Relaxed structures: Ba0.5Ca0.5Hf0.25Sn0.75O3/KNbO3 on KNbO3(001)

Each layer is strained to the substrate's lattice, and an alloy is one ordered cell. In a superlattice, the layers' middles were held while the interfaces relaxed.

Bulk Ba0.5Ca0.5Hf0.25Sn0.75O3, strained in its (001) plane, started from a⁻a⁻c⁻ tilts (Ba0.5Ca0.5Hf0.25Sn0.75O3), relaxed in r2SCAN:
{"group": "P-1", "cell": {"a": 5.652, "b": 5.652, "c": 8.262, "alpha": 90.03, "beta": 90.11, "gamma": 90.0}, "sites": [["Ba", "2i", 0.014, 0.5092, 0.2511], ["Ca", "2i", 0.4816, 0.9899, 0.7472], ["Hf", "1a", 0, 0, 0], ["O", "2i", 0.0548, 0.969, 0.7491], ["O", "2i", 0.2153, 0.287, 0.9958], ["O", "2i", 0.216, 0.2843, 0.5059], ["O", "2i", 0.2962, 0.7962, 0.4549], ["O", "2i", 0.2971, 0.7942, 0.0441], ["O", "2i", 0.4747, 0.5686, 0.7487], ["Sn", "1b", 0, 0, 0.5], ["Sn", "1e", 0.5, 0.5, 0], ["Sn", "1h", 0.5, 0.5, 0.5]]}

A superlattice of the two layers (5 Ba, 6 Ca, 3 Hf, 13 K, 13 Nb, 72 O and 8 Sn atoms), relaxed in r2SCAN:
120
Lattice="5.652 0 0 0 5.652 0 -0.0111 0.0407 48.6946" pbc="T T T"
Hf 0.004 5.646 0.033
O 4.348 1.601 0.204
O 1.296 4.068 0.167
O 4.119 4.292 0.197
O 0.137 0.266 2.104
Ca 0.099 2.722 2.082
O 2.556 2.716 2.079
Ba 2.847 5.625 2.075
O 4.54 3.951 3.78
O 4.033 1.201 4.114
Sn 2.848 2.838 4.139
Sn -0.001 5.647 4.144
O 1.632 4.448 4.167
O 1.151 1.691 4.463
Ba 2.769 0.09 6.193
Ca 5.595 2.935 6.162
O 3.211 2.982 6.191
O 5.486 5.349 6.193
O 1.159 1.694 7.898
O 1.618 4.45 8.227
Hf 5.648 0.015 8.262
O 4.026 1.232 8.296
Sn 2.822 2.841 8.262
O 4.485 3.988 8.626
O 0.17 0.328 10.335
Ca 0.052 2.74 10.349
O 2.433 2.701 10.337
Ba 2.873 5.591 10.337
O 4.494 3.999 12.02
O 4.039 1.243 12.344
Sn 5.646 0.022 12.393
Sn 2.82 2.848 12.393
O 1.601 4.454 12.441
O 1.146 1.697 12.766
Ba 2.767 0.105 14.448
O 3.207 2.995 14.448
Ca 5.588 2.956 14.436
O 5.47 5.368 14.45
O 1.151 1.718 16.168
Hf 5.641 0.037 16.533
Sn 2.82 2.861 16.532
O 1.623 4.48 16.515
O 4.009 1.239 16.559
O 4.485 4.003 16.91
O 0.135 0.351 18.613
O 2.448 2.716 18.612
Ba 2.873 5.617 18.642
Ca 0.054 2.777 18.665
O 4.484 4.011 20.407
Sn 5.64 0.065 20.674
O 4.037 1.293 20.691
Sn 2.771 2.86 20.672
O 1.562 4.468 20.691
O 1.083 1.761 20.988
Ca 5.459 2.984 22.54
K 2.748 0.079 22.698
O 5.534 5.446 22.745
O 3.057 2.985 22.753
O 1.406 1.486 24.555
O 4.295 1.475 24.649
Nb 5.522 0.034 24.687
Nb 2.709 2.881 24.681
O 1.428 4.27 24.677
O 4.272 4.262 24.811
K 2.818 0.039 26.701
O 0.022 0.072 26.699
O 2.787 2.817 26.691
K -0.004 2.861 26.708
Nb 0.11 0.039 28.7
O 1.367 1.45 28.726
O 4.192 1.448 28.703
Nb 2.932 2.86 28.7
O 1.367 4.275 28.698
O 4.19 4.274 28.676
K 2.843 0.037 30.716
O 5.625 0.032 30.707
K 0.015 2.866 30.716
O 2.81 2.87 30.704
Nb 5.641 0.041 32.71
O 1.402 1.454 32.71
O 4.228 1.454 32.71
Nb 2.815 2.867 32.71
O 1.402 4.28 32.71
O 4.228 4.28 32.71
K 2.814 0.04 34.708
O 5.64 0.04 34.708
O 2.815 2.866 34.708
K 5.642 2.866 34.708
Nb 5.641 0.041 36.706
O 1.402 1.454 36.706
O 4.228 1.454 36.706
Nb 2.815 2.867 36.706
O 1.402 4.28 36.706
O 4.228 4.28 36.706
K 2.816 0.041 38.704
O 5.641 0.041 38.704
O 2.814 2.867 38.704
K 5.64 2.867 38.704
Nb 5.64 0.158 40.718
O 1.405 1.419 40.697
O 4.222 1.419 40.701
Nb 2.813 2.978 40.685
O 1.402 4.239 40.702
O 4.224 4.239 40.706
K 2.812 0.038 42.695
O -0.007 0.05 42.686
O 2.803 2.86 42.708
K 5.639 2.869 42.698
O 1.402 1.495 44.719
O 4.219 1.492 44.695
Nb 2.815 2.754 44.667
O 1.403 4.314 44.702
O 4.222 4.309 44.667
Nb 5.636 5.571 44.723
O 5.591 0.043 46.655
K -0.009 2.831 46.706
O 2.848 2.918 46.73
K 2.815 5.654 46.671
O 1.574 1.346 48.638
Nb 2.802 2.843 48.684
